Relaxed structures from a DFT study of these cases:
- a 2-atom Pd cluster on graphene
- a single Pd adatom on graphene
- a 3-atom Pd cluster on graphene
- a 4-atom Pd cluster on graphene
- a 5-atom Pd cluster on graphene
- a 6-atom Pd cluster on graphene

They can include metastable forms and reference structures, such as a clean host or a free molecule. Learned potentials proposed many of the starting structures, and made any amorphous part.

A slab (C50Pd), relaxed in r2SCAN+rVV10:
51
Lattice="12.2745 0 0 6.1372 10.63 0 0 0 18.5" pbc="T T F"
C 4.909 0 1.995
C 7.363 0 1.975
C 3.684 0.708 2.021
C 6.137 0.709 1.986
C 8.59 0.708 1.982
C 11.043 0.705 2.01
C 3.688 2.127 2.027
C 6.138 2.126 1.986
C 8.589 2.125 1.996
C 4.913 2.836 1.996
C 7.364 2.835 1.986
C 9.814 2.834 2.027
C 2.459 4.256 2.01
C 4.912 4.253 1.981
C 7.365 4.252 1.985
C 9.818 4.253 2.02
C 3.684 4.962 1.976
C 6.139 4.961 1.974
C 8.593 4.96 1.994
C 11.045 4.966 2.027
C 13.503 4.966 2.011
C 3.683 6.38 1.958
C 6.138 6.378 1.965
C 8.592 6.378 1.985
C 11.046 6.381 1.996
C 13.503 6.38 1.977
C 4.91 7.086 1.955
C 7.365 7.085 1.974
C 9.819 7.087 1.987
C 12.274 7.089 1.983
C 14.73 7.088 1.958
C 4.909 8.503 1.958
C 7.365 8.502 1.981
C 9.82 8.503 1.987
C 12.274 8.505 1.975
C 14.729 8.504 1.956
C 6.137 9.21 1.976
C 8.593 9.209 1.996
C 11.047 9.213 1.986
C 13.501 9.213 1.967
C 15.956 9.211 1.958
C 6.136 10.624 2.009
C 8.594 10.625 2.027
C 15.955 10.628 1.977
C 1.229 0.694 2.065
C 1.237 2.121 2.142
C 11.033 2.12 2.066
C 2.468 2.841 2.065
C 12.265 2.84 2.142
C 12.273 4.267 2.067
Pd 12.872 2.503 4.178

A slab (C50Pd), relaxed in r2SCAN+rVV10:
51
Lattice="12.2745 0 0 6.1372 10.63 0 0 0 18.5" pbc="T T F"
C 0 0 1.985
C 2.453 0.001 1.98
C 4.906 0.004 2.012
C 9.821 0.001 2.023
C 1.226 0.709 1.972
C 3.681 0.71 1.976
C 6.136 0.714 2.013
C 8.594 0.714 2.03
C 11.047 0.708 1.995
C 1.227 2.126 1.962
C 3.682 2.127 1.957
C 6.137 2.128 1.979
C 8.593 2.13 1.997
C 11.047 2.126 1.983
C 2.454 2.834 1.953
C 4.909 2.836 1.959
C 7.365 2.837 1.984
C 9.82 2.836 1.985
C 12.274 2.833 1.97
C 12.274 4.25 1.978
C 2.456 4.25 1.956
C 4.91 4.252 1.957
C 7.365 4.253 1.975
C 9.819 4.252 1.984
C 3.683 4.959 1.958
C 6.138 4.961 1.967
C 8.592 4.961 1.984
C 11.046 4.957 1.993
C 13.502 4.958 1.973
C 3.684 6.376 1.978
C 6.138 6.378 1.975
C 8.592 6.378 1.993
C 11.045 6.373 2.025
C 13.503 6.372 2.009
C 4.912 7.086 1.984
C 7.365 7.087 1.985
C 9.818 7.086 2.019
C 14.734 7.082 2.011
C 4.913 8.503 1.998
C 7.364 8.504 1.986
C 9.814 8.505 2.026
C 6.138 9.213 1.987
C 8.589 9.214 1.995
C 15.962 9.212 2.031
C 7.366 0.015 2.068
C 12.273 7.072 2.065
C 12.265 8.499 2.144
C 14.743 8.498 2.069
C 11.033 9.219 2.066
C 13.511 9.218 2.145
Pd 12.912 8.844 4.179

A slab (C50Pd), relaxed in PBEsol:
51
Lattice="12.294 0 0 6.147 10.6469 0 0 0 18.5294" pbc="T T F"
C 4.917 0 1.995
C 7.375 0 1.972
C 3.69 0.709 2.026
C 6.147 0.71 1.984
C 8.604 0.709 1.981
C 11.06 0.705 2.018
C 3.694 2.13 2.036
C 6.148 2.129 1.985
C 8.602 2.128 1.997
C 4.921 2.84 1.998
C 7.375 2.84 1.985
C 9.829 2.839 2.035
C 2.463 4.263 2.018
C 4.92 4.259 1.981
C 7.376 4.259 1.984
C 9.833 4.26 2.025
C 3.69 4.97 1.977
C 6.148 4.969 1.971
C 8.606 4.968 1.994
C 11.062 4.974 2.036
C 13.525 4.975 2.019
C 3.689 6.39 1.955
C 6.147 6.388 1.962
C 8.606 6.388 1.984
C 11.064 6.392 1.998
C 13.524 6.391 1.977
C 4.918 7.098 1.951
C 7.377 7.097 1.971
C 9.834 7.099 1.985
C 12.293 7.1 1.982
C 14.754 7.099 1.955
C 4.917 8.516 1.955
C 7.377 8.515 1.981
C 9.836 8.517 1.986
C 12.294 8.519 1.972
C 14.752 8.518 1.952
C 6.146 9.225 1.976
C 8.607 9.224 1.997
C 11.065 9.227 1.984
C 13.523 9.228 1.963
C 15.981 9.226 1.955
C 6.146 10.641 2.018
C 8.608 10.642 2.035
C 15.98 10.645 1.977
C 1.231 0.693 2.082
C 11.049 2.122 2.083
C 2.474 2.846 2.083
C 12.292 4.275 2.084
C 1.24 2.123 2.17
C 12.283 2.845 2.17
Pd 12.899 2.494 4.165

A slab (C50Pd), relaxed in rev-vdW-DF2:
51
Lattice="12.3195 0 0 6.1598 10.669 0 0 0 18.5679" pbc="T T F"
C 4.927 0 2.003
C 7.39 0 1.982
C 3.697 0.71 2.028
C 6.16 0.711 1.993
C 8.621 0.711 1.989
C 11.083 0.707 2.017
C 3.701 2.135 2.035
C 6.161 2.134 1.994
C 8.62 2.132 2.003
C 4.931 2.846 2.003
C 7.391 2.845 1.993
C 9.85 2.845 2.034
C 2.468 4.272 2.017
C 4.93 4.268 1.988
C 7.392 4.268 1.992
C 9.854 4.269 2.027
C 3.698 4.981 1.983
C 6.161 4.979 1.981
C 8.624 4.979 2.001
C 11.085 4.984 2.035
C 13.553 4.985 2.018
C 3.697 6.403 1.965
C 6.16 6.401 1.973
C 8.624 6.402 1.992
C 11.087 6.405 2.004
C 13.552 6.404 1.984
C 4.928 7.112 1.962
C 7.392 7.111 1.981
C 9.855 7.113 1.994
C 12.319 7.115 1.99
C 14.784 7.114 1.965
C 4.927 8.534 1.965
C 7.392 8.533 1.988
C 9.856 8.535 1.994
C 12.319 8.537 1.982
C 14.783 8.536 1.963
C 6.159 9.244 1.983
C 8.624 9.243 2.003
C 11.087 9.246 1.993
C 13.551 9.247 1.974
C 16.015 9.245 1.965
C 6.158 10.663 2.017
C 8.626 10.664 2.035
C 16.013 10.667 1.984
C 1.233 0.697 2.072
C 11.073 2.127 2.073
C 2.477 2.851 2.073
C 12.31 2.85 2.15
C 12.318 4.283 2.074
C 1.241 2.128 2.15
Pd 12.919 2.512 4.194

A slab (C50Pd2), relaxed in r2SCAN+rVV10:
52
Lattice="12.2745 0 0 6.1372 10.63 0 0 0 18.5" pbc="T T F"
C 2.455 -0.001 1.929
C 4.908 0.001 1.94
C 3.682 0.71 1.929
C 3.682 2.125 1.942
C 4.911 2.835 1.944
C 7.364 4.252 1.945
C 8.593 4.962 1.943
C 8.592 6.376 1.929
C 7.367 7.086 1.941
C 9.819 7.088 1.93
C 7.367 8.502 1.942
C 9.818 8.504 1.921
C 8.594 9.214 1.921
C 11.046 9.215 1.941
C 0.004 0 2.004
C 7.359 0.003 2.037
C 1.229 0.709 1.957
C 6.136 0.712 1.966
C 1.227 2.125 1.965
C 6.136 2.127 1.952
C 8.589 2.13 2.005
C 11.048 2.132 2.01
C 2.456 2.834 1.961
C 7.364 2.838 1.963
C 9.821 2.839 1.995
C 12.277 2.836 1.979
C 2.454 4.247 1.994
C 4.91 4.248 1.962
C 12.272 4.25 1.979
C 9.819 4.253 1.962
C 3.685 4.957 2.004
C 6.138 4.96 1.952
C 11.047 4.962 1.966
C 13.501 4.954 2.009
C 6.14 6.375 1.966
C 11.044 6.378 1.957
C 4.916 7.083 2.037
C 12.269 7.086 2.004
C 12.267 8.506 2
C 6.144 9.211 2.001
C 8.584 0.722 2.074
C 11.06 0.721 2.066
C 3.691 6.365 2.073
C 13.489 6.366 2.066
C 4.925 8.494 2.093
C 13.486 9.222 2.093
C 9.82 0.02 2.172
C 14.729 7.066 2.172
C 14.713 8.501 2.255
C 15.973 9.215 2.255
Pd 14.59 7.737 4.263
Pd 16.094 9.959 4.266

A slab (C50Pd2), relaxed in r2SCAN+rVV10:
52
Lattice="12.2745 0 0 6.1372 10.63 0 0 0 18.5" pbc="T T F"
C 3.685 0.709 1.949
C 6.138 0.71 1.943
C 3.682 2.126 1.947
C 6.136 2.125 1.946
C 4.911 2.834 1.948
C 2.453 4.251 1.942
C 9.817 4.253 1.947
C 12.273 4.252 1.94
C 11.047 4.962 1.937
C 13.502 4.96 1.937
C 11.047 6.376 1.933
C 13.5 6.376 1.941
C 12.274 7.087 1.933
C 12.272 8.502 1.937
C 11.05 9.213 1.932
C 11.048 10.629 1.936
C 2.461 0.001 1.996
C 7.361 0 1.97
C 8.59 0.712 1.993
C 8.59 2.128 1.965
C 11.043 2.13 1.994
C 13.503 2.133 1.984
C 2.458 2.837 1.95
C 7.365 2.836 1.952
C 9.818 2.839 1.963
C 12.276 2.838 1.972
C 4.91 4.249 1.972
C 7.363 4.25 1.967
C 3.683 4.957 1.968
C 6.138 4.959 1.996
C 8.592 4.961 1.962
C 3.677 6.368 2.022
C 8.594 6.376 1.984
C 9.822 7.086 1.955
C 14.725 7.083 1.991
C 9.822 8.502 1.953
C 14.718 8.501 2.036
C 8.602 9.211 2.009
C 13.498 9.214 1.973
C 9.812 0.01 2.069
C 1.239 0.72 2.051
C 11.039 0.722 2.072
C 6.138 6.371 2.066
C 4.909 7.065 2.13
C 7.371 7.085 2.056
C 7.383 8.494 2.112
C 12.275 0.02 2.166
C 15.941 9.221 2.155
C 17.174 8.491 2.274
C 6.157 9.216 2.273
Pd 16.545 8.418 4.283
Pd 6.419 10.001 4.258

A slab (C50Pd2), relaxed in r2SCAN+rVV10:
52
Lattice="12.2745 0 0 6.1372 10.63 0 0 0 18.5" pbc="T T F"
C 7.364 0.001 1.942
C 6.137 0.709 1.94
C 8.591 0.707 1.948
C 6.136 2.125 1.925
C 4.91 2.835 1.927
C 7.362 2.833 1.936
C 4.911 4.252 1.916
C 7.362 4.251 1.938
C 3.685 4.962 1.938
C 6.136 4.961 1.916
C 3.684 6.379 1.937
C 6.136 6.378 1.926
C 4.911 7.087 1.926
C 4.91 8.504 1.94
C 14.73 8.505 1.949
C 15.957 9.212 1.941
C 4.91 0.001 1.962
C 1.229 0.702 2.012
C 3.683 0.708 1.968
C 11.044 0.704 2.003
C 3.684 2.127 1.958
C 8.589 2.124 1.962
C 2.46 2.833 2.008
C 9.813 2.831 2.036
C 2.461 4.255 2.002
C 8.586 4.958 2.001
C 8.587 6.38 2.008
C 13.508 6.382 2.038
C 7.363 7.086 1.958
C 14.733 7.089 1.964
C 7.364 8.505 1.967
C 9.818 8.511 2.013
C 12.277 8.509 2.005
C 6.137 9.212 1.961
C 8.59 9.214 1.982
C 11.046 9.216 1.997
C 13.504 9.215 1.96
C 6.138 10.627 1.995
C 8.594 10.629 1.982
C 15.955 10.628 1.959
C 1.239 2.115 2.07
C 11.037 2.114 2.073
C 9.803 4.243 2.096
C 13.519 4.969 2.097
C 9.808 7.098 2.071
C 12.284 7.099 2.074
C 12.275 2.813 2.174
C 11.047 6.399 2.175
C 12.29 4.249 2.263
C 11.031 4.963 2.263
Pd 12.421 3.506 4.264
Pd 10.897 5.703 4.266

A slab (C50Pd2), relaxed in PBEsol:
52
Lattice="12.294 0 0 6.147 10.6469 0 0 0 18.5294" pbc="T T F"
C 7.376 0.001 1.935
C 6.147 0.71 1.934
C 8.605 0.708 1.943
C 6.146 2.129 1.917
C 4.919 2.84 1.92
C 7.375 2.838 1.929
C 4.919 4.258 1.908
C 7.374 4.258 1.932
C 3.691 4.97 1.933
C 6.146 4.969 1.908
C 3.69 6.389 1.929
C 6.146 6.388 1.919
C 4.919 7.099 1.917
C 4.918 8.517 1.933
C 14.754 8.519 1.944
C 15.983 9.227 1.935
C 4.918 0.001 1.959
C 1.232 0.702 2.021
C 3.689 0.71 1.967
C 11.062 0.705 2.008
C 3.689 2.13 1.957
C 8.602 2.127 1.959
C 2.465 2.838 2.015
C 9.829 2.835 2.043
C 2.465 4.261 2.006
C 8.6 4.966 2.005
C 8.6 6.39 2.015
C 13.53 6.392 2.044
C 7.375 7.097 1.956
C 14.756 7.1 1.96
C 7.376 8.518 1.967
C 9.833 8.525 2.021
C 12.296 8.522 2.009
C 6.147 9.226 1.958
C 8.604 9.229 1.984
C 11.064 9.231 1.999
C 13.526 9.23 1.957
C 6.147 10.643 1.999
C 8.608 10.645 1.984
C 15.98 10.644 1.956
C 1.242 2.117 2.09
C 11.054 2.116 2.088
C 9.817 4.249 2.111
C 13.542 4.978 2.111
C 9.823 7.11 2.09
C 12.305 7.111 2.088
C 12.295 2.815 2.205
C 11.064 6.412 2.205
C 12.312 4.257 2.295
C 11.047 4.971 2.294
Pd 12.428 3.514 4.257
Pd 10.93 5.712 4.257

A slab (C50Pd2), relaxed in rev-vdW-DF2:
52
Lattice="12.3195 0 0 6.1598 10.669 0 0 0 18.5679" pbc="T T F"
C 7.391 0.001 1.949
C 6.159 0.712 1.947
C 6.159 2.133 1.932
C 4.928 2.845 1.933
C 7.389 2.844 1.943
C 4.929 4.268 1.923
C 7.389 4.267 1.945
C 3.698 4.98 1.946
C 6.158 4.979 1.923
C 3.698 6.403 1.944
C 6.159 6.402 1.933
C 4.929 7.113 1.933
C 4.928 8.535 1.947
C 16.016 9.246 1.948
C 4.928 0.001 1.969
C 1.234 0.705 2.02
C 3.696 0.711 1.975
C 8.622 0.71 1.956
C 11.085 0.707 2.011
C 3.697 2.134 1.965
C 8.62 2.132 1.969
C 2.469 2.843 2.015
C 9.849 2.841 2.044
C 2.47 4.271 2.009
C 8.617 4.976 2.009
C 8.618 6.403 2.015
C 13.558 6.405 2.045
C 7.39 7.112 1.965
C 14.787 7.115 1.971
C 7.391 8.536 1.974
C 9.854 8.542 2.021
C 12.322 8.54 2.013
C 14.784 8.537 1.956
C 6.159 9.246 1.968
C 8.621 9.248 1.989
C 11.087 9.25 2.004
C 13.553 9.249 1.968
C 6.16 10.666 2.003
C 8.626 10.668 1.989
C 16.014 10.667 1.966
C 1.243 2.123 2.078
C 11.078 2.122 2.08
C 9.838 4.259 2.104
C 13.568 4.988 2.105
C 9.844 7.124 2.079
C 12.329 7.125 2.082
C 12.32 2.824 2.182
C 11.087 6.423 2.183
C 12.336 4.265 2.271
C 11.071 4.981 2.271
Pd 12.467 3.519 4.28
Pd 10.937 5.724 4.281

A slab (C50Pd3, net moment 2 μB), relaxed in r2SCAN+rVV10:
53
Lattice="12.2745 0 0 6.1372 10.63 0 0 0 18.5" pbc="T T F"
C 4.914 2.835 1.948
C 1.242 0.709 2.022
C 3.687 0.709 1.965
C 6.137 0.708 1.964
C 8.587 0.707 1.998
C 1.243 2.123 2.012
C 3.686 2.125 1.954
C 6.137 2.124 1.953
C 8.588 2.125 1.977
C 11.031 2.134 2.048
C 2.464 2.836 1.968
C 7.365 2.834 1.957
C 9.812 2.839 1.989
C 2.46 4.254 1.979
C 4.911 4.251 1.954
C 7.364 4.252 1.958
C 9.815 4.257 1.986
C 3.685 4.961 1.967
C 6.139 4.96 1.961
C 8.591 4.963 1.971
C 11.041 4.968 2.032
C 13.51 4.966 2.027
C 3.682 6.378 1.986
C 6.137 6.376 1.983
C 8.591 6.379 1.985
C 11.044 6.381 2.016
C 13.502 6.38 2.015
C 4.911 7.086 1.995
C 7.365 7.085 1.993
C 9.819 7.089 1.998
C 12.275 7.088 2.015
C 14.731 7.086 1.999
C 4.908 8.499 2.025
C 7.365 8.501 2.017
C 9.818 8.505 1.992
C 12.272 8.503 1.998
C 14.727 8.502 2.002
C 8.594 9.212 2
C 11.047 9.213 1.985
C 13.501 9.212 1.995
C 15.953 9.209 2.021
C 8.598 10.629 1.989
C 11.048 10.629 1.968
C 13.498 10.627 1.982
C 15.942 10.622 2.042
C 11.036 0.709 2.11
C 12.277 2.836 2.073
C 12.274 4.263 2.071
C 6.139 9.203 2.052
C 6.143 10.625 2.101
Pd 11.704 0.54 4.243
Pd 12.258 3.036 4.254
Pd 11.693 1.843 6.446

A slab (C50Pd3), relaxed in r2SCAN+rVV10:
53
Lattice="12.2745 0 0 6.1372 10.63 0 0 0 18.5" pbc="T T F"
C 4.911 0.001 1.914
C 7.364 0.001 1.92
C 3.684 0.71 1.922
C 6.137 0.709 1.906
C 8.591 0.71 1.916
C 3.682 2.125 1.931
C 6.138 2.125 1.92
C 8.593 2.126 1.895
C 11.046 2.127 1.913
C 13.502 2.128 1.926
C 2.454 2.832 1.935
C 7.365 2.833 1.916
C 9.819 2.834 1.897
C 12.274 2.835 1.915
C 9.82 4.251 1.913
C 12.273 4.251 1.916
C 11.048 4.96 1.915
C 11.049 6.377 1.926
C 12.271 7.087 1.935
C 12.274 8.504 1.931
C 11.049 9.213 1.922
C 2.458 0.004 1.956
C 9.816 0.006 1.982
C 12.277 0.014 2.033
C 1.231 0.713 1.964
C 11.045 0.715 1.97
C 4.911 2.832 1.952
C 4.912 4.244 2.042
C 7.367 4.246 1.982
C 14.725 4.247 1.974
C 8.597 4.955 1.97
C 13.499 4.959 1.952
C 8.605 6.373 2.033
C 13.495 6.376 1.974
C 9.825 7.088 1.963
C 9.825 8.504 1.956
C 14.723 8.51 2.042
C 8.599 9.216 1.994
C 13.5 9.214 1.952
C 3.675 4.945 2.069
C 6.141 4.941 2.107
C 14.712 7.088 2.069
C 7.382 8.514 2.107
C 15.942 9.226 2.107
C 15.929 6.362 2.188
C 7.386 7.092 2.178
C 6.152 9.229 2.178
C 6.155 6.358 2.314
C 17.176 8.529 2.314
C 4.89 7.075 2.39
Pd 4.15 6.647 4.336
Pd 6.835 6.597 4.337
Pd 5.449 8.998 4.337

A slab (C50Pd3, net moment 2 μB), relaxed in r2SCAN+rVV10:
53
Lattice="12.2745 0 0 6.1372 10.63 0 0 0 18.5" pbc="T T F"
C 0.006 0.001 2.001
C 2.456 0 1.97
C 4.906 -0.001 1.995
C 1.231 0.71 1.975
C 3.683 0.708 1.973
C 6.132 0.711 2.014
C 11.06 0.715 2.036
C 1.23 2.126 1.968
C 3.683 2.126 1.969
C 6.136 2.13 1.995
C 8.592 2.141 2.037
C 11.053 2.13 1.996
C 2.457 2.833 1.964
C 4.91 2.835 1.974
C 7.362 2.84 2.003
C 9.821 2.841 1.996
C 12.277 2.836 1.968
C 2.457 4.25 1.969
C 4.911 4.251 1.971
C 7.364 4.256 1.977
C 9.82 4.255 1.969
C 12.275 4.252 1.96
C 3.683 4.957 1.976
C 6.136 4.961 1.972
C 8.591 4.963 1.969
C 11.047 4.96 1.96
C 13.502 4.958 1.969
C 3.685 6.373 2.002
C 6.137 6.378 1.974
C 8.59 6.379 1.965
C 11.045 6.377 1.968
C 13.501 6.372 1.996
C 4.911 7.083 1.995
C 7.364 7.087 1.969
C 9.817 7.087 1.969
C 12.269 7.082 1.996
C 14.73 7.072 2.037
C 4.915 8.502 2.014
C 7.364 8.505 1.974
C 9.816 8.503 1.976
C 12.261 8.497 2.037
C 6.141 9.213 1.995
C 8.591 9.213 1.971
C 11.041 9.212 2.002
C 7.35 0.008 2.077
C 9.832 0 2.12
C 8.586 0.719 2.122
C 14.736 8.494 2.12
C 13.49 9.213 2.122
C 15.971 9.205 2.075
Pd 9.197 0.397 4.256
Pd 14.093 8.83 4.255
Pd 14.625 9.978 6.502

A slab (C50Pd3, net moment 2 μB), relaxed in r2SCAN+rVV10:
53
Lattice="12.2745 0 0 6.1372 10.63 0 0 0 18.5" pbc="T T F"
C 7.365 0.001 1.933
C 6.137 0.71 1.945
C 8.592 0.707 1.933
C 6.136 2.126 1.946
C 8.59 2.124 1.944
C 7.363 2.833 1.946
C 14.731 8.505 1.946
C 13.504 9.214 1.944
C 15.958 9.213 1.945
C 15.957 10.629 1.945
C 2.455 0.002 2
C 4.91 0.003 1.973
C 1.227 0.706 2
C 3.682 0.71 1.987
C 11.047 0.706 1.973
C 1.231 2.121 2.022
C 3.682 2.127 1.984
C 11.046 2.12 2.004
C 2.456 2.834 2.011
C 4.909 2.835 1.963
C 9.815 2.831 1.985
C 7.362 4.25 1.968
C 9.808 4.242 2.044
C 2.459 4.253 2.014
C 4.91 4.252 1.965
C 3.685 4.962 1.98
C 6.135 4.96 1.967
C 8.586 4.956 2.015
C 3.684 6.378 1.967
C 6.135 6.377 1.979
C 13.508 6.382 2.016
C 4.91 7.087 1.965
C 7.361 7.085 2.012
C 12.286 7.097 2.044
C 14.732 7.089 1.968
C 4.911 8.504 1.962
C 7.364 8.505 2.009
C 12.279 8.508 1.984
C 6.138 9.211 1.982
C 8.589 9.217 2.02
C 11.048 9.219 2.003
C 6.138 10.629 1.986
C 12.276 2.82 2.055
C 12.286 4.243 2.127
C 13.515 4.965 2.059
C 8.579 6.374 2.057
C 9.808 7.096 2.124
C 9.818 8.518 2.052
C 11.043 4.948 2.174
C 11.052 6.391 2.172
Pd 11.673 4.57 4.281
Pd 10.395 6.778 4.28
Pd 11.053 5.688 6.486

A slab (C50Pd3), relaxed in PBEsol:
53
Lattice="12.294 0 0 6.147 10.6469 0 0 0 18.5294" pbc="T T F"
C 4.919 0.001 1.903
C 7.376 0.001 1.907
C 3.69 0.711 1.916
C 6.147 0.71 1.892
C 8.604 0.711 1.903
C 3.688 2.129 1.925
C 6.148 2.128 1.907
C 8.607 2.13 1.879
C 11.064 2.13 1.903
C 13.523 2.132 1.922
C 2.458 2.836 1.932
C 4.918 2.837 1.945
C 7.377 2.837 1.903
C 9.835 2.839 1.883
C 12.294 2.84 1.907
C 9.835 4.258 1.903
C 12.293 4.258 1.909
C 11.065 4.968 1.907
C 11.066 6.387 1.922
C 12.291 7.099 1.932
C 12.294 8.518 1.925
C 11.066 9.228 1.916
C 13.522 9.229 1.945
C 2.462 0.005 1.959
C 9.831 0.006 1.98
C 12.297 0.015 2.047
C 1.233 0.715 1.968
C 11.062 0.717 1.97
C 4.919 4.25 2.049
C 7.379 4.253 1.98
C 14.747 4.253 1.979
C 8.611 4.963 1.97
C 13.52 4.967 1.953
C 8.621 6.383 2.047
C 13.516 6.386 1.979
C 9.841 7.099 1.967
C 9.841 8.518 1.959
C 14.746 8.523 2.049
C 8.613 9.232 2.006
C 6.152 4.948 2.119
C 3.68 4.951 2.086
C 14.734 7.099 2.086
C 7.396 8.529 2.136
C 15.966 9.242 2.119
C 15.951 6.37 2.219
C 7.402 7.103 2.212
C 6.164 9.247 2.212
C 6.166 6.365 2.346
C 17.201 8.545 2.346
C 4.896 7.085 2.426
Pd 6.831 6.622 4.33
Pd 4.163 6.662 4.331
Pd 5.463 8.992 4.33

A slab (C50Pd3), relaxed in rev-vdW-DF2:
53
Lattice="12.3195 0 0 6.1598 10.669 0 0 0 18.5679" pbc="T T F"
C 4.928 0.001 1.918
C 7.391 0.001 1.922
C 3.697 0.712 1.927
C 6.16 0.711 1.909
C 8.622 0.713 1.916
C 1.232 2.135 1.931
C 3.695 2.133 1.936
C 6.16 2.133 1.922
C 8.624 2.134 1.894
C 11.087 2.134 1.914
C 2.463 2.843 1.94
C 7.392 2.843 1.916
C 9.855 2.845 1.898
C 12.32 2.845 1.918
C 9.856 4.267 1.914
C 12.318 4.267 1.919
C 11.088 4.979 1.918
C 11.089 6.401 1.931
C 12.317 7.113 1.94
C 12.319 8.535 1.936
C 11.089 9.247 1.927
C 2.466 0.003 1.962
C 9.852 0.005 1.983
C 12.321 0.013 2.043
C 1.235 0.715 1.97
C 11.085 0.717 1.972
C 4.928 2.843 1.955
C 4.93 4.26 2.048
C 7.394 4.262 1.982
C 14.779 4.263 1.98
C 8.628 4.974 1.972
C 13.549 4.977 1.957
C 8.636 6.397 2.043
C 13.546 6.4 1.98
C 9.861 7.114 1.97
C 9.86 8.536 1.962
C 14.779 8.541 2.048
C 8.628 9.249 2.002
C 13.551 9.248 1.955
C 3.689 4.964 2.08
C 6.165 4.961 2.115
C 14.767 7.114 2.08
C 7.408 8.544 2.123
C 16.002 9.26 2.116
C 15.987 6.385 2.214
C 7.414 7.117 2.202
C 6.175 9.263 2.202
C 6.178 6.38 2.341
C 17.238 8.561 2.341
C 4.908 7.101 2.422
Pd 6.863 6.621 4.369
Pd 4.162 6.67 4.369
Pd 5.471 9.033 4.369

A slab (C50Pd3, net moment 0.7 μB), relaxed in PBEsol:
53
Lattice="12.294 0 0 6.147 10.6469 0 0 0 18.5294" pbc="T T F"
C 0.006 0.001 2.004
C 2.46 -0.001 1.964
C 4.914 -0.001 1.989
C 1.234 0.711 1.973
C 3.689 0.709 1.965
C 6.143 0.712 2.008
C 1.232 2.129 1.967
C 3.689 2.129 1.96
C 6.146 2.133 1.989
C 11.07 2.134 2.009
C 2.462 2.838 1.959
C 4.919 2.839 1.965
C 7.374 2.845 2.004
C 9.836 2.846 2.01
C 12.296 2.84 1.973
C 2.461 4.256 1.967
C 4.919 4.258 1.964
C 7.375 4.264 1.973
C 9.835 4.261 1.974
C 12.293 4.259 1.965
C 3.689 4.964 1.973
C 6.146 4.97 1.964
C 8.604 4.971 1.968
C 11.065 4.968 1.966
C 13.524 4.966 1.973
C 3.691 6.383 2.005
C 6.146 6.389 1.966
C 8.603 6.39 1.96
C 11.062 6.387 1.974
C 13.522 6.381 2.01
C 4.919 7.094 1.991
C 7.375 7.099 1.961
C 9.832 7.099 1.968
C 12.288 7.094 2.01
C 4.922 8.515 2.011
C 7.375 8.518 1.966
C 9.831 8.516 1.973
C 6.151 9.228 1.991
C 8.604 9.228 1.964
C 11.059 9.227 2.004
C 7.36 0.009 2.083
C 11.08 0.717 2.051
C 8.604 2.146 2.052
C 14.754 7.082 2.052
C 12.279 8.511 2.051
C 15.998 9.218 2.085
C 9.849 -0.001 2.151
C 8.598 0.721 2.15
C 14.761 8.506 2.151
C 13.509 9.229 2.151
Pd 9.212 0.358 4.243
Pd 14.136 8.877 4.243
Pd 14.733 9.948 6.431

A slab (C50Pd3, net moment 0.8 μB), relaxed in rev-vdW-DF2:
53
Lattice="12.3195 0 0 6.1598 10.669 0 0 0 18.5679" pbc="T T F"
C 0.005 0.001 2.008
C 2.465 0 1.978
C 4.924 -0.001 1.997
C 1.236 0.713 1.983
C 3.697 0.71 1.979
C 6.156 0.713 2.01
C 11.101 0.718 2.045
C 1.235 2.133 1.977
C 3.697 2.133 1.974
C 6.159 2.137 1.997
C 8.623 2.148 2.045
C 11.093 2.138 2.006
C 2.466 2.844 1.972
C 4.929 2.845 1.979
C 12.321 2.846 1.977
C 7.39 2.85 2.008
C 9.856 2.852 2.006
C 2.466 4.266 1.977
C 4.929 4.267 1.978
C 7.391 4.272 1.984
C 9.855 4.27 1.978
C 12.319 4.268 1.97
C 3.697 4.974 1.984
C 6.159 4.98 1.979
C 8.622 4.981 1.978
C 11.088 4.979 1.971
C 13.552 4.977 1.978
C 3.698 6.396 2.009
C 6.158 6.402 1.981
C 8.621 6.403 1.973
C 11.086 6.401 1.978
C 13.551 6.395 2.006
C 4.929 7.109 2
C 7.391 7.113 1.976
C 9.853 7.113 1.978
C 12.314 7.109 2.006
C 14.785 7.098 2.046
C 4.931 8.533 2.014
C 7.391 8.536 1.981
C 9.851 8.534 1.984
C 12.306 8.529 2.044
C 6.163 9.248 2
C 8.622 9.247 1.978
C 11.082 9.246 2.007
C 7.377 0.008 2.072
C 8.616 0.721 2.134
C 14.791 8.525 2.135
C 13.539 9.248 2.134
C 16.03 9.238 2.075
C 16.028 10.668 2.135
Pd 9.227 0.377 4.283
Pd 14.153 8.886 4.283
Pd 14.742 9.982 6.5

A slab (C50Pd4), relaxed in r2SCAN+rVV10:
54
Lattice="12.2745 0 0 6.1372 10.63 0 0 0 18.5" pbc="T T F"
C 0.001 0.001 1.914
C 2.456 0 1.883
C 4.909 0.001 1.861
C 7.364 0 1.887
C 9.819 0.002 1.913
C 1.229 0.708 1.887
C 3.683 0.708 1.861
C 6.136 0.708 1.883
C 8.591 0.708 1.915
C 11.048 0.706 1.913
C 1.23 2.124 1.883
C 3.682 2.125 1.885
C 11.054 2.121 1.94
C 2.455 2.833 1.889
C 12.279 2.832 1.919
C 12.282 4.25 1.942
C 2.454 4.25 1.918
C 13.504 4.962 1.916
C 13.499 6.378 1.916
C 12.274 7.088 1.918
C 14.722 7.089 1.943
C 12.274 8.505 1.889
C 14.725 8.507 1.92
C 11.047 9.214 1.885
C 13.499 9.214 1.883
C 15.95 9.218 1.94
C 6.135 2.121 1.96
C 8.594 2.119 1.998
C 4.906 2.831 1.961
C 9.829 2.817 2.032
C 3.675 4.959 2.001
C 11.066 4.962 2.035
C 11.054 6.38 2.002
C 15.938 6.377 2.035
C 9.824 8.508 1.961
C 17.176 8.521 2.032
C 6.136 9.219 1.997
C 8.594 9.218 1.96
C 7.364 2.817 2.074
C 4.895 4.243 2.077
C 9.834 7.096 2.077
C 7.365 8.521 2.074
C 9.848 4.235 2.161
C 4.881 7.103 2.162
C 7.361 4.225 2.299
C 6.116 4.944 2.3
C 8.613 6.395 2.3
C 7.369 7.113 2.299
C 8.615 4.947 2.351
C 6.114 6.391 2.351
Pd 9.376 4.504 4.319
Pd 5.357 6.83 4.319
Pd 6.662 4.454 4.402
Pd 8.071 6.88 4.403
